Relaxed structures: Pm-3m PrB6(111) on Fm-3m TiC(100)

3 cells of PrB6(111) on 10 of TiC(100), with [10-1] along [011]; the film is strained by +4.6% and +0.7% in the plane and −1.6% along its normal. The learned potential PET-MAD placed the film on the substrate, for up to three pairs of terminations. DFT then relaxed up to 6 Å on each side of the interface, with the rest of the substrate held and the rest of the film rigid, and the same atoms of each slab alone.

The interface (90 B, 60 C, 15 Pr and 60 Ti atoms), relaxed in r2SCAN+rVV10:
225
Lattice="-6.1178 0 0 -3.0589 -15.2945 0 0 0 38.4" pbc="T T F"
C -6.119 -12.236 7.689
C -3.06 -12.236 7.689
C -6.119 -9.177 7.689
C -3.06 -9.177 7.689
C -6.119 -6.118 7.689
C -3.06 -6.118 7.689
C -6.119 -3.059 7.689
C -3.06 -3.059 7.689
C -3.06 0 7.689
C -0.001 0 7.689
Ti -7.649 -13.764 7.79
Ti -4.59 -13.764 7.79
Ti -7.649 -10.706 7.79
Ti -4.59 -10.706 7.79
Ti -4.59 -7.647 7.79
Ti -1.531 -7.647 7.79
Ti -4.59 -4.588 7.79
Ti -1.531 -4.588 7.79
Ti -4.59 -1.529 7.79
Ti -1.531 -1.529 7.79
Ti -6.119 -15.293 9.879
Ti -3.06 -15.293 9.879
C -7.649 -13.766 9.863
C -4.59 -13.766 9.863
Ti -6.119 -12.234 9.879
Ti -3.06 -12.234 9.879
C -7.649 -10.707 9.863
C -4.59 -10.707 9.863
Ti -6.119 -9.175 9.879
Ti -3.06 -9.175 9.879
C -4.59 -7.648 9.863
C -1.531 -7.648 9.863
Ti -6.119 -6.116 9.879
Ti -3.06 -6.116 9.879
C -4.59 -4.589 9.863
C -1.531 -4.589 9.863
Ti -6.119 -3.057 9.879
Ti -3.06 -3.057 9.879
C -4.59 -1.53 9.863
C -1.531 -1.53 9.863
Ti -7.648 -13.763 12.024
Ti -4.589 -13.763 12.024
C -6.118 -12.236 12.016
C -3.059 -12.236 12.016
Ti -7.648 -10.704 12.024
Ti -4.589 -10.704 12.024
C -6.118 -9.178 12.016
C -3.059 -9.178 12.016
Ti -4.589 -7.645 12.024
Ti -1.531 -7.645 12.024
C -6.118 -6.119 12.016
C -3.059 -6.119 12.016
Ti -4.589 -4.586 12.024
Ti -1.531 -4.586 12.024
C -6.118 -3.06 12.016
C -3.059 -3.06 12.016
Ti -4.589 -1.527 12.024
Ti -1.531 -1.527 12.024
C -3.059 -0.001 12.016
C 0 -0.001 12.016
Ti -6.114 -15.283 14.171
Ti -3.065 -15.284 14.171
C -7.648 -13.758 14.21
C -4.589 -13.761 14.204
Ti -6.122 -12.233 14.193
Ti -3.058 -12.232 14.193
C -7.648 -10.717 14.207
C -4.589 -10.706 14.211
Ti -6.108 -9.196 14.171
Ti -3.071 -9.196 14.17
C -4.589 -7.652 14.165
C -1.531 -7.651 14.188
Ti -6.111 -6.108 14.152
Ti -3.068 -6.109 14.152
C -4.589 -4.59 14.182
C -1.53 -4.581 14.18
Ti -6.129 -3.061 14.161
Ti -3.05 -3.061 14.162
C -4.589 -1.529 14.195
C -1.53 -1.529 14.177
Ti -1.53 -7.635 16.197
Ti -7.648 -13.788 16.338
Ti -4.589 -13.746 16.345
Ti -4.589 -7.635 16.284
C -6.137 -6.117 16.322
C -3.043 -6.116 16.322
Ti -4.589 -4.562 16.285
Ti -1.531 -4.631 16.322
Ti -4.589 -1.526 16.251
Ti -1.531 -1.538 16.295
C -6.101 -0.007 16.338
C -3.078 -0.007 16.339
C -6.118 -12.241 16.43
C -3.061 -12.241 16.43
Ti -7.648 -10.707 16.37
Ti -4.59 -10.722 16.384
C -6.14 -9.158 16.367
C -3.038 -9.157 16.369
C -6.103 -3.058 16.366
C -3.076 -3.058 16.364
Ti -6.078 -9.119 18.402
Ti -3.103 -9.12 18.403
C -4.59 -7.615 18.38
Ti -6.058 -6.087 18.397
Ti -3.12 -6.086 18.396
Ti -6.163 -3.058 18.41
Ti -3.015 -3.057 18.411
C -1.53 -1.547 18.413
Ti -3.022 -0.016 18.393
Ti -0.04 -0.017 18.393
Ti -6.132 -12.217 18.543
Ti -3.05 -12.217 18.544
C -4.591 -10.586 18.524
C -4.588 -13.841 18.551
C -7.648 -10.689 18.587
C -4.588 -4.622 18.558
C -1.531 -4.628 18.551
C -7.648 -13.887 18.72
C -4.589 -1.691 18.897
C -1.531 -7.613 19.213
B -1.53 -5.144 20.137
B -4.589 -10.353 20.164
B -7.65 -15.046 20.278
B -5.478 -1.35 20.299
B -3.702 -1.349 20.3
B -2.375 -6.795 20.45
B -6.806 -6.794 20.451
B -5.384 -11.775 20.898
B -3.794 -11.774 20.898
Pr -4.588 -14.415 21.139
Pr -7.651 -9.747 21.104
Pr -4.593 -4.558 21.109
B -4.59 -8.893 21.219
B -1.532 -3.77 21.238
B -2.459 -2.216 21.262
B -0.603 -2.216 21.263
B -5.5 -7.397 21.383
B -3.68 -7.397 21.384
B -7.65 -13.924 21.51
B -8.533 -12.414 21.544
B -6.764 -12.414 21.544
B -6.75 -3.278 22.737
B -2.43 -3.278 22.737
B -1.531 -1.729 22.727
B -5.472 -8.463 22.811
B -3.708 -8.464 22.81
B -4.59 -6.896 22.811
B -8.543 -13.491 22.956
B -6.754 -13.491 22.956
B -7.648 -11.978 23
Pr -4.592 -1.072 23.249
Pr -1.533 -6.245 23.264
Pr -4.593 -11.258 23.474
B -5.499 -3.947 23.733
B -3.682 -3.946 23.733
B -5.482 -14.156 23.824
B -3.699 -14.155 23.826
B -6.746 -9.058 23.779
B -2.435 -9.059 23.778
B -4.592 -5.503 23.783
B -1.533 -0.397 23.782
B -7.65 -10.579 23.871
B -5.486 -15.184 25.238
B -3.697 -15.185 25.237
B -7.65 -8.509 25.217
B -5.497 -4.952 25.207
B -3.687 -4.953 25.205
B -4.591 -3.419 25.188
B -4.591 -13.65 25.256
B -6.749 -10.034 25.253
B -2.434 -10.034 25.254
Pr -7.651 -12.934 25.655
Pr -4.592 -7.836 25.655
Pr -1.534 -2.738 25.655
B -4.59 -12.232 26.16
B -5.49 -10.712 26.151
B -3.694 -10.713 26.152
B -1.531 -7.134 26.16
B -6.753 -5.614 26.152
B -2.431 -5.614 26.151
B -4.59 -2.036 26.16
B -5.49 -0.516 26.151
B -3.694 -0.516 26.152
B -7.653 -15.289 27.586
B -5.495 -11.725 27.593
B -3.689 -11.724 27.595
B -4.594 -10.191 27.586
B -6.748 -6.626 27.595
B -2.436 -6.626 27.593
B -1.536 -5.093 27.586
B -5.495 -1.528 27.593
B -3.689 -1.527 27.595
Pr -4.589 -14.63 27.959
Pr -7.648 -9.532 27.959
Pr -4.589 -4.434 27.959
B -7.651 -13.899 28.549
B -8.537 -12.391 28.537
B -6.764 -12.394 28.535
B -4.592 -8.801 28.549
B -5.478 -7.293 28.537
B -3.705 -7.295 28.535
B -1.533 -3.703 28.549
B -2.419 -2.194 28.537
B -0.646 -2.197 28.535
B -8.534 -13.38 30.023
B -6.764 -13.383 30.023
B -7.648 -11.879 30.011
B -5.475 -8.281 30.023
B -3.705 -8.284 30.023
B -4.589 -6.781 30.011
B -2.416 -3.183 30.023
B -0.646 -3.186 30.023
B -1.531 -1.683 30.011
Pr -4.61 -11.202 30.304
Pr -1.551 -6.104 30.304
Pr -4.61 -1.006 30.304
B -5.406 -14.082 30.693
B -3.771 -14.08 30.698
B -7.644 -10.383 30.691
B -6.829 -8.982 30.698
B -2.347 -8.983 30.693
B -4.585 -5.285 30.691
B -5.406 -3.885 30.693
B -3.771 -3.884 30.698
B -1.526 -0.187 30.691

The strained slab of Pm-3m PrB6(111) alone (90 B and 15 Pr atoms), relaxed in r2SCAN+rVV10:
105
Lattice="-6.1178 0 0 -3.0589 -15.2945 0 0 0 24" pbc="T T F"
B -5.412 -11.849 7.018
B -3.781 -11.848 7.022
B -4.598 -10.433 7.028
B -6.84 -6.75 7.022
B -2.353 -6.751 7.018
B -1.538 -5.335 7.028
B -5.412 -1.652 7.018
B -3.781 -1.652 7.022
B -4.597 -0.237 7.028
Pr -4.595 -14.683 7.475
Pr -7.652 -9.585 7.475
Pr -4.595 -4.487 7.475
B -7.654 -14.05 7.741
B -8.539 -12.527 7.71
B -6.772 -12.528 7.705
B -4.595 -8.952 7.741
B -5.479 -7.429 7.71
B -3.712 -7.43 7.705
B -1.536 -3.854 7.741
B -2.421 -2.33 7.71
B -0.654 -2.332 7.705
B -8.55 -13.515 9.187
B -6.756 -13.514 9.187
B -7.652 -11.993 9.167
B -5.491 -8.417 9.187
B -3.696 -8.416 9.187
B -4.593 -6.895 9.167
B -6.756 -3.317 9.187
B -2.432 -3.319 9.187
B -1.534 -1.797 9.167
Pr -4.588 -11.279 9.766
Pr -1.53 -6.181 9.766
Pr -4.589 -1.083 9.765
B -5.493 -14.165 10.115
B -3.694 -14.166 10.115
B -7.652 -10.609 10.121
B -6.753 -9.068 10.115
B -2.434 -9.067 10.115
B -4.594 -5.511 10.121
B -5.493 -3.969 10.115
B -3.694 -3.97 10.115
B -1.535 -0.413 10.121
B -5.491 -15.183 11.557
B -3.696 -15.184 11.558
B -4.593 -13.652 11.554
B -6.755 -10.085 11.558
B -2.433 -10.085 11.557
B -7.652 -8.554 11.554
B -5.491 -4.986 11.557
B -3.696 -4.987 11.558
B -4.593 -3.456 11.554
Pr -7.652 -12.963 11.984
Pr -4.593 -7.864 11.984
Pr -1.534 -2.766 11.984
B -4.591 -12.261 12.489
B -5.491 -10.741 12.48
B -3.695 -10.741 12.48
B -1.532 -7.163 12.489
B -6.754 -5.643 12.48
B -2.432 -5.643 12.48
B -4.591 -2.064 12.489
B -5.491 -0.544 12.48
B -3.695 -0.545 12.48
B -5.496 -11.753 13.922
B -3.69 -11.752 13.924
B -4.595 -10.219 13.915
B -6.749 -6.654 13.924
B -2.437 -6.655 13.922
B -1.536 -5.121 13.915
B -5.496 -1.557 13.922
B -3.69 -1.556 13.924
B -4.595 -0.023 13.915
Pr -4.59 -14.659 14.287
Pr -7.649 -9.561 14.287
Pr -4.59 -4.463 14.287
B -7.652 -13.928 14.878
B -8.538 -12.419 14.866
B -6.765 -12.422 14.864
B -4.593 -8.83 14.878
B -5.479 -7.321 14.866
B -3.706 -7.324 14.864
B -1.534 -3.731 14.878
B -2.42 -2.223 14.866
B -0.647 -2.226 14.864
B -7.649 -11.908 16.34
B -4.59 -6.81 16.34
B -1.532 -1.712 16.34
B -8.535 -13.408 16.351
B -6.765 -13.411 16.352
B -5.476 -8.31 16.351
B -3.706 -8.313 16.352
B -2.417 -3.212 16.351
B -0.647 -3.215 16.352
Pr -4.611 -11.231 16.633
Pr -1.552 -6.133 16.633
Pr -4.611 -1.034 16.633
B -5.407 -14.11 17.022
B -3.772 -14.108 17.027
B -7.645 -10.412 17.019
B -6.83 -9.01 17.027
B -2.348 -9.012 17.022
B -4.586 -5.314 17.019
B -5.407 -3.914 17.022
B -3.772 -3.912 17.027
B -1.528 -0.216 17.019
